Relaxed point defects in CaMg4Te5 (R-3m)

Each is one defect in a periodic cell, named by the atoms that it adds and removes. Nearby atoms may have rearranged, and its site needn't be the most stable one. Unless it was free, the lattice is the bulk crystal's, which may come from another functional.

One Te vacancy (Ca7Mg28Te34, charge +2), relaxed in r2SCAN+rVV10:
69
Lattice="-8.4913 -7.3536 0 2.1228 -11.0305 0 0 -2.4512 17.388" pbc="T T T"
Ca -4.244 -14.693 0.001
Ca -6.381 -11.031 0.007
Ca -2.118 -11.034 0.001
Ca 0.001 -7.371 0.001
Ca -2.126 -3.684 0.012
Te -4.244 -9.807 1.915
Te -6.386 -13.492 1.965
Te -2.135 -13.498 1.964
Te 0.019 -9.824 1.959
Te -6.36 -6.115 1.953
Te -2.102 -6.138 1.958
Te -0.002 -2.44 1.962
Mg -4.289 -12.278 3.526
Mg -2.086 -8.614 3.52
Mg -6.36 -8.535 3.521
Mg -6.365 -15.941 3.585
Mg 0.002 -12.275 3.582
Mg -4.232 -4.9 3.58
Mg -0.017 -4.897 3.581
Te -2.21 -11.095 5.254
Te -6.368 -10.929 5.255
Te -4.144 -7.391 5.253
Te -2.116 -3.679 5.32
Te -6.377 -18.328 5.385
Te -4.302 -14.764 5.401
Te 0.067 -7.394 5.398
Mg -4.032 -17.289 6.82
Mg -6.361 -13.239 6.819
Mg -0.216 -9.934 6.816
Mg -2.116 -13.494 6.984
Mg -4.246 -9.804 7.007
Mg -2.106 -6.121 6.98
Mg -0.014 -2.447 6.979
Te -2.172 -15.915 8.699
Te -4.286 -12.314 8.689
Te 0.046 -12.198 8.699
Te -2.07 -8.604 8.688
Te -6.405 -8.506 8.69
Te 0.044 -4.98 8.702
Mg -6.348 -11.037 10.409
Mg -2.122 -11.022 10.406
Mg -4.254 -7.368 10.405
Mg -2.119 -3.68 10.38
Mg -6.371 -18.633 10.57
Mg -4.024 -14.586 10.572
Mg -0.21 -7.229 10.567
Te -4.306 -17.13 11.996
Te -6.357 -13.542 12.002
Te 0.065 -9.752 11.987
Te -2.032 -13.419 12.133
Te -4.247 -9.807 12.066
Te -2.219 -6.095 12.13
Te 0.006 -2.56 12.133
Mg -6.367 -15.927 13.802
Mg -4.247 -12.24 13.802
Mg -6.346 -8.588 13.808
Mg -2.133 -8.584 13.806
Mg -2.154 -15.904 13.867
Mg 0.047 -12.242 13.863
Mg -0.004 -4.951 13.867
Te -6.349 -18.378 15.423
Te -4.259 -14.689 15.427
Te -6.359 -11.045 15.429
Te -2.109 -11.019 15.421
Te -0.005 -7.372 15.435
Te -4.26 -7.347 15.434
Te 0.004 -14.71 15.474
Ca -8.475 -9.808 17.382
Ca -4.237 -9.801 17.381

One Te vacancy (Ca7Mg28Te34, charge +1, atomic moments summing to 0.2 μB), relaxed in r2SCAN+rVV10:
69
Lattice="-8.4913 -7.3536 0 2.1228 -11.0305 0 0 -2.4512 17.388" pbc="T T T"
Ca -6.378 -11.035 0.006
Ca -2.12 -11.033 -0.001
Ca 0.002 -7.37 0.003
Ca -2.126 -3.684 0.011
Te -4.245 -9.806 1.92
Te -6.363 -6.112 1.945
Te -6.382 -13.493 1.956
Te -2.136 -13.49 1.96
Te 0.017 -9.822 1.955
Te -2.112 -6.137 1.954
Te -0.002 -2.445 1.953
Mg -4.285 -12.274 3.545
Mg -2.087 -8.608 3.542
Mg -6.366 -8.533 3.541
Mg -6.367 -15.937 3.604
Mg 0.008 -12.274 3.598
Mg -4.238 -4.896 3.593
Mg -0.018 -4.904 3.592
Te -2.189 -11.075 5.267
Te -6.366 -10.947 5.261
Te -4.166 -7.383 5.259
Te -2.12 -3.675 5.312
Te -6.363 -18.335 5.361
Te -4.293 -14.75 5.382
Te 0.05 -7.37 5.374
Mg -6.362 -13.273 6.85
Mg -4.064 -17.266 6.857
Mg -0.165 -9.897 6.866
Mg -2.122 -13.493 6.998
Mg -4.249 -9.803 7.023
Mg -2.103 -6.122 7
Mg -0.015 -2.442 6.987
Te -2.16 -15.919 8.683
Te -4.29 -12.299 8.691
Te 0.053 -12.217 8.696
Te -2.082 -8.599 8.705
Te -6.42 -8.52 8.681
Te 0.055 -4.966 8.709
Mg -6.349 -11.045 10.401
Mg -2.116 -11.025 10.391
Mg -4.261 -7.364 10.387
Mg -2.116 -3.683 10.364
Mg -6.371 -18.597 10.538
Mg -4.075 -14.62 10.523
Mg -0.176 -7.253 10.53
Te -4.293 -17.147 12.016
Te -6.371 -13.534 12.027
Te 0.051 -9.767 12.009
Te -2.051 -13.439 12.123
Te -4.244 -9.812 12.073
Te -2.195 -6.105 12.125
Te 0.001 -2.537 12.127
Mg -6.366 -15.931 13.784
Mg -2.152 -15.91 13.846
Mg -4.249 -12.241 13.788
Mg 0.043 -12.243 13.845
Mg -6.344 -8.584 13.797
Mg -2.127 -8.589 13.794
Mg 0.003 -4.953 13.847
Te -6.349 -18.377 15.431
Te -4.256 -14.693 15.429
Te -6.359 -11.043 15.436
Te -2.109 -11.025 15.427
Te -4.25 -7.351 15.438
Te -0.003 -7.374 15.441
Te 0.007 -14.712 15.47
Ca -4.243 -17.144 17.384
Ca -8.475 -9.805 17.381
Ca -4.236 -9.803 17.381

One interstitial Te atom (Ca7Mg28Te36, charge -2), relaxed in r2SCAN+rVV10:
71
Lattice="-8.4913 -7.3536 0 2.1228 -11.0305 0 0 -2.4512 17.388" pbc="T T T"
Ca -2.13 -3.655 0.054
Te -2.235 -13.417 1.803
Te -2.135 -6.223 1.809
Te 0.116 -2.398 1.789
Te -6.365 -13.504 1.928
Te 0.015 -9.771 1.923
Te -6.387 -6.135 1.93
Te -4.233 -9.796 1.964
Mg -0.009 -12.171 3.434
Mg -4.278 -4.923 3.467
Mg 0.049 -4.907 3.474
Mg -6.366 -15.963 3.617
Mg -4.251 -12.258 3.605
Mg -6.404 -8.609 3.608
Mg -2.132 -8.538 3.594
Te -2.119 -3.616 4.562
Te -6.399 -18.427 5.29
Te -4.253 -14.731 5.256
Te -6.376 -11.041 5.289
Te -2.11 -10.99 5.272
Te -4.287 -7.337 5.266
Te 0.003 -7.338 5.261
Mg -2.254 -13.399 6.844
Mg -2.145 -6.395 6.891
Mg -4.386 -17.295 7.03
Mg -4.267 -9.808 7.015
Mg -6.204 -13.497 7.055
Mg -0.056 -9.723 7.078
Mg 0.051 -2.478 7.063
Te -2.254 -3.822 7.776
Te -6.423 -15.916 8.68
Te -4.03 -12.228 8.695
Te -6.401 -8.757 8.714
Te -2.244 -8.495 8.727
Te 0.517 -5.137 8.927
Te -2.76 -16.255 8.972
Te 0.123 -11.766 8.978
Mg -6.182 -18.275 10.402
Mg -4.396 -14.6 10.399
Mg -0.012 -7.454 10.379
Mg -6.253 -11.05 10.48
Mg -2.067 -10.974 10.458
Mg -4.336 -7.421 10.487
Mg -2.053 -3.606 10.514
Te -2.111 -13.501 12.096
Te -4.211 -9.813 12.13
Te -2.116 -6.111 12.084
Te 0.023 -2.46 12.143
Te -6.292 -13.518 12.244
Te -0.007 -9.709 12.238
Te -4.318 -17.235 12.3
Mg -0.007 -12.269 13.748
Mg -2.1 -15.931 13.756
Mg -4.211 -12.296 13.813
Mg -2.078 -8.52 13.831
Mg -0.021 -4.89 13.767
Mg -6.376 -15.92 13.888
Mg -6.378 -8.588 13.852
Te -0.008 -14.712 15.449
Te -6.357 -11.031 15.419
Te -2.124 -11.028 15.417
Te -6.412 -18.399 15.483
Te -4.202 -14.721 15.466
Te -4.224 -7.346 15.451
Te 0.002 -7.29 15.502
Ca -4.267 -17.18 17.346
Ca -8.488 -9.799 17.34
Ca -0.004 -9.789 17.346
Ca -6.301 -13.485 17.364
Ca -2.118 -13.44 17.364
Ca -4.266 -9.826 17.352

One interstitial Ca atom (Ca8Mg28Te35, charge +2), loosely relaxed in r2SCAN+rVV10:
71
Lattice="-8.4913 -7.3536 0 2.1228 -11.0305 0 0 -2.4512 17.388" pbc="T T T"
Te -2.126 -13.485 1.833
Te -4.243 -9.798 1.836
Te 0.003 -9.818 1.836
Te -6.384 -13.472 1.856
Te -6.368 -6.134 1.895
Te -2.098 -6.118 1.865
Te 0.002 -2.479 1.855
Mg -6.402 -15.92 3.446
Mg -0.05 -12.307 3.432
Mg -4.266 -12.186 3.432
Mg -6.369 -8.621 3.445
Mg -2.054 -8.597 3.435
Mg -4.212 -4.883 3.448
Mg 0.003 -4.905 3.513
Te -4.252 -14.534 5.102
Te 1.978 -11.132 5.108
Te -4.09 -7.422 5.106
Te -6.385 -10.977 5.229
Te -2.129 -11.03 5.193
Te 0.058 -7.365 5.235
Te -2.155 -3.718 5.232
Ca -4.255 -17.153 6.54
Mg -2.172 -13.455 6.831
Mg -0.003 -9.864 6.83
Mg -4.199 -9.767 6.828
Mg -6.368 -13.412 6.854
Mg -2.064 -6.156 6.861
Mg -0.056 -2.486 6.863
Te -6.417 -15.901 8.646
Te -0.057 -12.299 8.577
Te -4.257 -12.176 8.569
Te -6.367 -8.637 8.645
Te -2.052 -8.593 8.577
Te -4.202 -4.862 8.643
Te 0.004 -4.899 8.628
Mg -4.236 -17.164 9.611
Mg -2.121 -11.033 10.314
Mg -4.218 -14.229 10.444
Mg -6.408 -11.056 10.359
Mg -0.005 -7.307 10.365
Mg -2.085 -3.696 10.361
Mg 1.704 -11.251 10.457
Mg -3.845 -7.626 10.476
Te -2.061 -13.455 12.049
Te -4.261 -9.884 12.048
Te -0.052 -9.769 12.044
Te -6.383 -13.467 12.057
Te -2.101 -6.118 12.063
Te -0.009 -2.483 12.06
Te -4.239 -17.175 12.216
Mg -6.416 -15.919 13.788
Mg -2.079 -15.897 13.797
Mg -4.218 -12.291 13.815
Mg 0.007 -12.217 13.807
Mg -6.362 -8.638 13.8
Mg -2.164 -8.587 13.809
Mg 0.012 -4.899 13.835
Te -6.374 -18.392 15.386
Te -4.251 -14.717 15.383
Te 0.015 -14.691 15.383
Te -6.351 -11.039 15.406
Te -2.127 -11.024 15.391
Te -0.012 -7.356 15.379
Te -4.251 -7.346 15.387
Ca -4.261 -17.166 17.331
Ca -6.369 -13.494 17.32
Ca -2.127 -13.484 17.307
Ca -8.478 -9.816 17.336
Ca -4.231 -9.778 17.337
Ca -0.003 -9.809 17.324
Ca -2.121 -6.128 17.317

One interstitial Ca atom (Ca8Mg28Te35, charge +1, atomic moments summing to 0.2 μB), relaxed in r2SCAN+rVV10:
71
Lattice="-8.4913 -7.3536 0 2.1228 -11.0305 0 0 -2.4512 17.388" pbc="T T T"
Te -2.133 -13.483 1.833
Te -4.244 -9.797 1.833
Te 0 -9.82 1.841
Te -6.385 -13.475 1.855
Te -6.371 -6.132 1.888
Te -2.103 -6.117 1.864
Te 0.001 -2.478 1.853
Mg -0.055 -12.318 3.444
Mg -4.272 -12.185 3.443
Mg -2.058 -8.6 3.448
Mg -6.405 -15.92 3.457
Mg -6.371 -8.619 3.457
Mg -4.219 -4.884 3.46
Mg -0.001 -4.905 3.523
Te -4.267 -14.542 5.096
Te 1.983 -11.13 5.089
Te -4.106 -7.428 5.1
Te -6.385 -10.989 5.224
Te -2.137 -11.035 5.19
Te 0.05 -7.353 5.22
Te -2.155 -3.708 5.217
Ca -4.257 -17.155 6.569
Mg -2.179 -13.465 6.849
Mg -0.003 -9.869 6.844
Mg -6.373 -13.429 6.879
Mg -4.212 -9.767 6.855
Mg -2.066 -6.156 6.88
Mg -0.055 -2.482 6.876
Te -6.452 -15.957 8.63
Te -0.055 -12.318 8.582
Te -4.267 -12.179 8.567
Te -6.416 -8.62 8.633
Te -2.054 -8.606 8.58
Te -4.155 -4.864 8.593
Te 0.026 -4.906 8.633
Mg -4.188 -17.118 9.649
Mg -2.116 -11.034 10.307
Mg -2.084 -3.7 10.348
Mg -4.215 -14.245 10.447
Mg 1.724 -11.228 10.43
Mg -6.401 -11.043 10.354
Mg 0.006 -7.314 10.353
Mg -3.851 -7.599 10.467
Te -0.051 -9.763 12.043
Te -6.392 -13.457 12.065
Te -2.045 -13.457 12.058
Te -4.244 -9.884 12.051
Te -2.075 -6.112 12.067
Te -0.014 -2.471 12.051
Te -4.259 -17.187 12.264
Mg -6.411 -15.913 13.77
Mg -2.084 -15.901 13.773
Mg -4.215 -12.289 13.79
Mg 0.012 -12.217 13.791
Mg -6.357 -8.634 13.777
Mg -2.159 -8.586 13.79
Mg 0.012 -4.898 13.812
Te -6.376 -18.39 15.394
Te -4.243 -14.705 15.391
Te 0.01 -14.695 15.386
Te -6.352 -11.032 15.399
Te -2.126 -11.026 15.394
Te -0.009 -7.357 15.383
Te -4.235 -7.348 15.398
Ca -4.259 -17.163 17.326
Ca -6.371 -13.495 17.319
Ca -2.126 -13.482 17.311
Ca -8.48 -9.816 17.336
Ca -4.232 -9.781 17.338
Ca -0.005 -9.806 17.326
Ca -2.119 -6.126 17.322

One interstitial Mg atom (Ca7Mg29Te35, charge +2), loosely relaxed in r2SCAN+rVV10:
71
Lattice="-8.4913 -7.3536 0 2.1228 -11.0305 0 0 -2.4512 17.388" pbc="T T T"
Ca -4.236 -7.352 0.001
Te -6.356 -13.483 1.923
Te -2.113 -13.492 1.936
Te -4.243 -9.811 1.917
Te -0.009 -9.802 1.914
Te -6.374 -6.146 1.919
Te -2.116 -6.121 1.941
Te -0.004 -2.458 1.939
Mg -6.369 -15.938 3.478
Mg -4.208 -12.254 3.506
Mg -0.006 -12.212 3.532
Mg -6.374 -8.616 3.51
Mg -2.147 -8.552 3.503
Mg -4.282 -4.937 3.532
Mg 0.045 -4.922 3.536
Te -2.121 -3.675 5.197
Te -6.36 -18.357 5.256
Te -4.265 -14.722 5.263
Te -6.315 -11.073 5.268
Te -2.106 -10.958 5.266
Te -4.298 -7.378 5.271
Te 0.025 -7.374 5.253
Mg -2.491 -13.226 6.848
Mg -8.11 -9.611 6.851
Mg -2.133 -6.57 6.867
Mg -4.274 -17.144 6.963
Mg -6.372 -13.524 6.961
Mg -4.248 -9.805 7.007
Mg 0.04 -9.79 6.962
Mg -2.136 -3.678 7.844
Te -2.17 -15.974 8.736
Te -6.367 -15.94 8.692
Te -4.313 -12.247 8.731
Te -0.012 -12.201 8.724
Te -2.11 -8.657 8.736
Te -6.326 -8.543 8.728
Te 0.041 -4.94 8.722
Mg -6.324 -18.35 10.441
Mg -4.297 -14.691 10.444
Mg 0.009 -7.416 10.447
Mg -2.176 -11.068 10.474
Mg -6.376 -10.976 10.465
Mg -4.195 -7.385 10.47
Mg -2.129 -3.686 10.88
Te -4.229 -17.15 12.091
Te -6.39 -13.47 12.083
Te -2.18 -13.471 12.127
Te -4.251 -9.807 12.117
Te -0.003 -9.834 12.091
Te -2.106 -6.184 12.129
Te 0.034 -2.411 12.117
Mg -6.369 -15.933 13.804
Mg 0.029 -4.91 13.849
Mg -2.147 -15.951 13.852
Mg -4.285 -12.254 13.862
Mg -0.005 -12.229 13.852
Mg -2.107 -8.619 13.86
Mg -6.349 -8.548 13.858
Te -4.262 -14.712 15.449
Te -0.001 -14.707 15.424
Te 0.007 -7.361 15.445
Te -6.366 -18.372 15.45
Te -6.369 -11.015 15.461
Te -2.131 -11.039 15.464
Te -4.239 -7.357 15.459
Ca -4.24 -17.162 17.381
Ca -6.371 -13.48 17.375
Ca -2.129 -13.502 17.369
Ca 2.109 -13.482 17.373
Ca -0.002 -9.798 17.38
Ca -2.113 -6.129 17.372

One interstitial Mg atom (Ca7Mg29Te35, charge +1, atomic moments summing to 0.2 μB), relaxed in r2SCAN+rVV10:
71
Lattice="-8.4913 -7.3536 0 2.1228 -11.0305 0 0 -2.4512 17.388" pbc="T T T"
Te -6.359 -13.485 1.922
Te -2.115 -13.493 1.931
Te -4.245 -9.818 1.912
Te -0.011 -9.812 1.92
Te -6.372 -6.148 1.92
Te -2.12 -6.13 1.933
Te -0.004 -2.459 1.936
Mg -6.372 -15.945 3.503
Mg -4.209 -12.26 3.527
Mg -6.378 -8.622 3.529
Mg -2.148 -8.561 3.525
Mg -0.006 -12.226 3.562
Mg -4.281 -4.94 3.552
Mg 0.04 -4.929 3.56
Te 0.023 -7.388 5.248
Te -2.131 -3.692 5.176
Te -6.358 -18.369 5.258
Te -4.273 -14.729 5.26
Te -6.309 -11.077 5.264
Te -2.117 -10.981 5.271
Te -4.303 -7.392 5.263
Mg -2.483 -13.26 6.875
Mg -8.112 -9.628 6.876
Mg -2.138 -6.554 6.865
Mg -4.277 -17.145 6.967
Mg -6.372 -13.523 6.964
Mg -4.248 -9.81 7.014
Mg 0.032 -9.805 6.972
Mg -2.122 -3.691 7.84
Te -2.205 -15.951 8.719
Te -6.374 -15.94 8.693
Te -4.316 -12.238 8.733
Te -0.003 -12.2 8.737
Te -2.116 -8.647 8.732
Te -6.313 -8.531 8.732
Te 0.088 -4.933 8.723
Mg -6.327 -18.352 10.429
Mg -4.299 -14.687 10.433
Mg -4.19 -7.365 10.45
Mg 0.004 -7.399 10.425
Mg -2.168 -11.067 10.457
Mg -6.373 -10.97 10.454
Mg -2.123 -3.661 10.843
Te -4.233 -17.148 12.099
Te -6.392 -13.467 12.095
Te -2.176 -13.465 12.144
Te -4.247 -9.799 12.123
Te 0 -9.817 12.101
Te -2.103 -6.159 12.129
Te 0.041 -2.404 12.131
Mg -6.369 -15.93 13.792
Mg -2.145 -15.944 13.835
Mg -4.285 -12.248 13.846
Mg -0.002 -12.226 13.837
Mg -2.106 -8.61 13.841
Mg -6.35 -8.543 13.846
Mg 0.027 -4.905 13.835
Te -4.26 -14.712 15.447
Te 0.001 -14.707 15.427
Te 0.005 -7.356 15.445
Te -6.37 -18.369 15.455
Te -6.372 -11.016 15.46
Te -2.127 -11.035 15.459
Te -4.238 -7.355 15.455
Ca -4.241 -17.163 17.378
Ca -6.373 -13.481 17.374
Ca -2.127 -13.503 17.367
Ca 2.108 -13.481 17.374
Ca -4.238 -9.806 17.384
Ca 0 -9.801 17.38
Ca -2.114 -6.127 17.372

Te in place of one Ca atom (Ca6Mg28Te36, charge -2), relaxed in r2SCAN+rVV10:
70
Lattice="-8.4913 -7.3536 0 2.1228 -11.0305 0 0 -2.4512 17.388" pbc="T T T"
Ca -4.286 -14.798 0.039
Ca -1.939 -3.437 0.016
Ca -6.388 -11.147 0.124
Te -2.169 -6.12 1.849
Te -2.127 -13.461 1.922
Te 0.044 -9.826 1.936
Te -6.386 -13.547 2.009
Te -4.24 -9.835 1.971
Te -6.269 -6.019 2.176
Te -0.085 -2.547 2.391
Mg -2.053 -8.583 3.475
Mg -6.386 -16.013 3.588
Mg -4.247 -12.271 3.598
Mg -0.087 -12.168 3.609
Mg -6.344 -8.535 3.609
Mg -0.082 -5.054 3.647
Mg -4.181 -4.864 3.608
Te -2.136 -11.027 5.313
Te -4.213 -7.387 5.332
Te -0.002 -7.372 5.325
Te -6.38 -18.37 5.385
Te -4.267 -14.665 5.372
Te -6.342 -11.039 5.353
Te -2.183 -3.711 5.388
Mg -4.232 -17.158 6.968
Mg -6.363 -13.452 6.999
Mg -2.17 -13.464 7.004
Mg -4.272 -9.786 6.991
Mg -0.014 -9.818 6.996
Mg -2.144 -6.128 7.012
Mg 0.002 -2.458 6.984
Te -6.384 -15.928 8.687
Te -2.152 -15.929 8.717
Te -4.268 -12.206 8.709
Te -0.046 -12.242 8.654
Te -6.386 -8.555 8.695
Te -2.112 -8.565 8.67
Te -0.005 -4.891 8.682
Mg -4.281 -14.634 10.344
Mg -6.423 -18.357 10.353
Mg -6.393 -11.007 10.439
Mg -2.127 -10.998 10.386
Mg -0.004 -7.362 10.388
Mg -4.253 -7.35 10.36
Mg -2.127 -3.669 10.358
Te -0.086 -2.387 11.947
Te -4.244 -17.084 12.037
Te -6.387 -13.515 12.029
Te -2.147 -13.451 12.015
Te -4.204 -9.75 12.016
Te -2.133 -6.142 12.037
Te -0.026 -9.795 12.081
Mg -4.119 -12.372 13.746
Mg -0.116 -4.866 13.729
Mg -6.4 -15.956 13.849
Mg -2.169 -15.927 13.797
Mg 0.011 -12.222 13.833
Mg -2.155 -8.554 13.831
Mg -6.376 -8.274 13.757
Te -6.296 -10.849 14.767
Te -0.143 -14.685 15.262
Te -6.387 -18.362 15.413
Te -0.009 -7.315 15.421
Te -4.294 -14.693 15.492
Te -2.187 -10.989 15.465
Te -4.214 -7.312 15.517
Te -7.616 -10.952 17.239
Ca -2.06 -13.459 17.38
Ca -4.574 -9.878 17.373
Ca -0.005 -9.853 17.38

Te in place of one Ca atom (Ca6Mg28Te36, charge -1, atomic moments summing to 0.6 μB), loosely relaxed in r2SCAN+rVV10:
70
Lattice="-8.4913 -7.3536 0 2.1228 -11.0305 0 0 -2.4512 17.388" pbc="T T T"
Ca -4.31 -14.771 0.003
Ca -2.062 -11.019 0.004
Ca -4.384 -7.39 0.015
Ca -2.112 -3.583 0.004
Ca -6.41 -10.996 0.082
Te -2.168 -13.478 1.94
Te 0.039 -9.817 1.93
Te -2.142 -6.138 1.899
Te -6.391 -13.494 1.96
Te -4.239 -9.82 1.977
Te -6.305 -6.032 2.147
Te -0.108 -2.568 2.223
Mg -2.053 -8.614 3.512
Mg -6.423 -15.967 3.589
Mg -4.267 -12.271 3.598
Mg -0.075 -12.178 3.588
Mg -6.367 -8.58 3.644
Mg -4.153 -4.875 3.646
Mg -0.029 -5.041 3.663
Te -4.263 -14.699 5.33
Te -6.359 -11.048 5.341
Te -2.143 -11.045 5.312
Te -4.215 -7.377 5.319
Te -0.004 -7.38 5.331
Te -6.378 -18.391 5.351
Te -2.137 -3.69 5.354
Mg -4.243 -17.169 6.968
Mg -6.361 -13.476 7.006
Mg -2.158 -13.473 7.001
Mg -4.267 -9.788 6.995
Mg -0.019 -9.835 7.003
Mg -2.144 -6.128 7.019
Mg 0.001 -2.446 7.007
Te -6.385 -15.932 8.681
Te -2.15 -15.922 8.686
Te -4.27 -12.223 8.701
Te -0.038 -12.243 8.661
Te -6.383 -8.56 8.695
Te -2.131 -8.578 8.682
Te -0.005 -4.902 8.686
Mg -4.273 -14.65 10.348
Mg -2.132 -3.681 10.34
Mg -6.417 -18.348 10.362
Mg -6.39 -11.019 10.418
Mg -2.126 -11.005 10.389
Mg -4.27 -7.353 10.356
Mg -0.009 -7.371 10.382
Te -4.231 -17.084 12.042
Te -2.118 -13.467 12.037
Te -4.238 -9.785 12.046
Te -2.154 -6.154 12.041
Te -0.079 -2.4 11.952
Te -6.387 -13.507 12.052
Te -0.033 -9.787 12.089
Mg -4.1 -12.363 13.741
Mg -6.43 -8.354 13.701
Mg -0.154 -4.893 13.698
Mg -6.399 -15.938 13.842
Mg -2.135 -15.904 13.831
Mg 0.018 -12.252 13.834
Mg -2.141 -8.553 13.82
Te -6.36 -10.936 14.873
Te -6.395 -18.343 15.385
Te -0.071 -14.7 15.353
Te -4.285 -14.676 15.497
Te -2.158 -10.996 15.457
Te -4.266 -7.35 15.472
Te -0.012 -7.285 15.458
Te -7.496 -10.563 17.329
Ca 0.016 -9.84 17.375

Te in place of one Mg atom (Ca7Mg27Te36, charge +1, atomic moments summing to 0.6 μB), relaxed in r2SCAN+rVV10:
70
Lattice="-8.4913 -7.3536 0 2.1228 -11.0305 0 0 -2.4512 17.388" pbc="T T T"
Ca -4.261 -14.696 0.02
Ca -6.357 -11.05 0.009
Ca -2.13 -11.03 0.006
Ca -8.469 -7.352 0.021
Ca -4.233 -7.358 0.009
Ca -0.001 -7.378 0.024
Ca -2.131 -3.691 0.019
Te -2.117 -13.484 1.937
Te -0.001 -9.823 1.948
Te -6.361 -6.126 1.946
Te 0.01 -2.466 1.945
Te -6.375 -13.484 1.958
Te -4.241 -9.808 1.957
Te -2.126 -6.133 1.95
Mg -6.396 -15.952 3.58
Mg -4.231 -12.26 3.571
Mg 0.023 -12.281 3.575
Mg -6.369 -8.552 3.578
Mg -2.124 -8.579 3.587
Mg -4.247 -4.901 3.583
Mg -0.009 -4.901 3.587
Te -6.366 -18.39 5.304
Te -4.265 -14.719 5.251
Te -2.076 -11.066 5.306
Te -6.351 -10.99 5.298
Te -4.256 -7.359 5.327
Te -0.026 -7.346 5.277
Te -2.131 -3.674 5.317
Mg -2.241 -13.555 6.914
Mg -6.394 -13.369 6.909
Mg -4.12 -9.85 6.914
Mg -4.253 -17.125 6.975
Mg 0.024 -9.752 6.969
Mg -2.12 -6.129 6.996
Mg -0.007 -2.461 6.957
Te -6.352 -15.716 8.544
Te -2.118 -15.909 8.7
Te -4.236 -12.216 8.679
Te -0.002 -12.224 8.682
Te -6.354 -8.58 8.693
Te -2.124 -8.578 8.696
Te -0.025 -4.869 8.692
Te -6.364 -18.385 10.379
Mg -4.245 -14.685 10.364
Mg -6.383 -11.082 10.418
Mg -2.17 -11.027 10.386
Mg -4.197 -7.362 10.387
Mg 0.017 -7.308 10.354
Mg -2.119 -3.704 10.41
Te -4.234 -17.191 12.094
Te -6.338 -13.522 12.088
Te -2.121 -13.504 12.081
Te -4.245 -9.813 12.083
Te -0.016 -9.805 12.083
Te -2.132 -6.174 12.102
Te -0.009 -2.673 12.224
Mg -6.358 -15.933 13.827
Mg -4.246 -12.26 13.793
Mg 0.015 -12.295 13.811
Mg -6.389 -8.637 13.821
Mg -2.014 -15.872 13.871
Mg -2.236 -8.544 13.867
Mg 0.026 -5.008 13.875
Te -6.369 -18.388 15.444
Te -4.234 -14.715 15.426
Te -2.111 -11.031 15.421
Te 0.027 -14.71 15.498
Te -6.349 -11.054 15.475
Te -0.015 -7.396 15.453
Te -4.288 -7.333 15.45

Ca in place of one Te atom (Ca8Mg28Te34, charge +2), relaxed in r2SCAN+rVV10:
70
Lattice="-8.4913 -7.3536 0 2.1228 -11.0305 0 0 -2.4512 17.388" pbc="T T T"
Ca -2.123 -3.673 0.002
Te -4.254 -9.798 1.887
Te -6.407 -13.506 1.986
Te -2.147 -13.502 1.977
Te 0.033 -9.836 1.981
Te -6.354 -6.074 1.965
Te -2.09 -6.137 1.961
Te -0.006 -2.423 1.955
Mg -2.072 -8.66 3.439
Mg -4.339 -12.257 3.454
Mg -6.358 -8.466 3.469
Mg -6.364 -15.941 3.615
Mg 0.002 -12.295 3.586
Mg -4.198 -4.894 3.572
Mg -0.034 -4.872 3.575
Te -2.301 -11.167 5.185
Te -6.373 -10.801 5.164
Te -4.003 -7.424 5.162
Te -2.113 -3.661 5.323
Te -6.357 -18.291 5.42
Te -4.34 -14.787 5.491
Te 0.115 -7.376 5.487
Mg -6.35 -12.923 6.807
Mg -5.807 -6.381 6.827
Mg -0.549 -10.018 6.86
Mg -2.133 -13.508 7.033
Mg -4.273 -9.793 7.037
Mg -2.051 -6.101 7.048
Mg -0.042 -2.407 7.007
Ca -6.353 -16.048 7.802
Te -2.098 -15.905 8.698
Te -4.309 -12.261 8.7
Te 0.058 -12.175 8.707
Te -2.16 -8.591 8.746
Te -6.455 -8.476 8.678
Te 0.092 -4.919 8.727
Mg -2.105 -3.682 10.43
Mg -4.238 -14.703 10.496
Mg -6.339 -11.063 10.472
Mg -2.117 -11.017 10.454
Mg -4.288 -7.356 10.455
Mg -0.055 -7.31 10.528
Mg -6.381 -18.532 10.623
Te -4.273 -17.174 12.076
Te -6.381 -13.502 12.111
Te -2.118 -13.481 12.072
Te -4.254 -9.811 12.096
Te 0.018 -9.794 12.075
Te -2.153 -6.13 12.102
Te -0.002 -2.525 12.127
Mg -6.369 -15.928 13.806
Mg -2.135 -15.915 13.829
Mg -4.252 -12.251 13.807
Mg 0.002 -12.258 13.827
Mg -6.348 -8.59 13.829
Mg -2.132 -8.584 13.815
Mg 0.003 -4.952 13.855
Te -6.366 -18.382 15.425
Te -4.25 -14.702 15.432
Te 0.007 -14.71 15.443
Te -6.365 -11.033 15.448
Te -2.12 -11.035 15.425
Te -0.013 -7.377 15.45
Te -4.244 -7.339 15.435
Ca -4.259 -17.141 17.364
Ca -6.391 -13.495 17.374
Ca -2.113 -13.494 17.373
Ca -8.471 -9.795 17.368
Ca -4.239 -9.784 17.364
Ca 0.002 -9.834 17.372
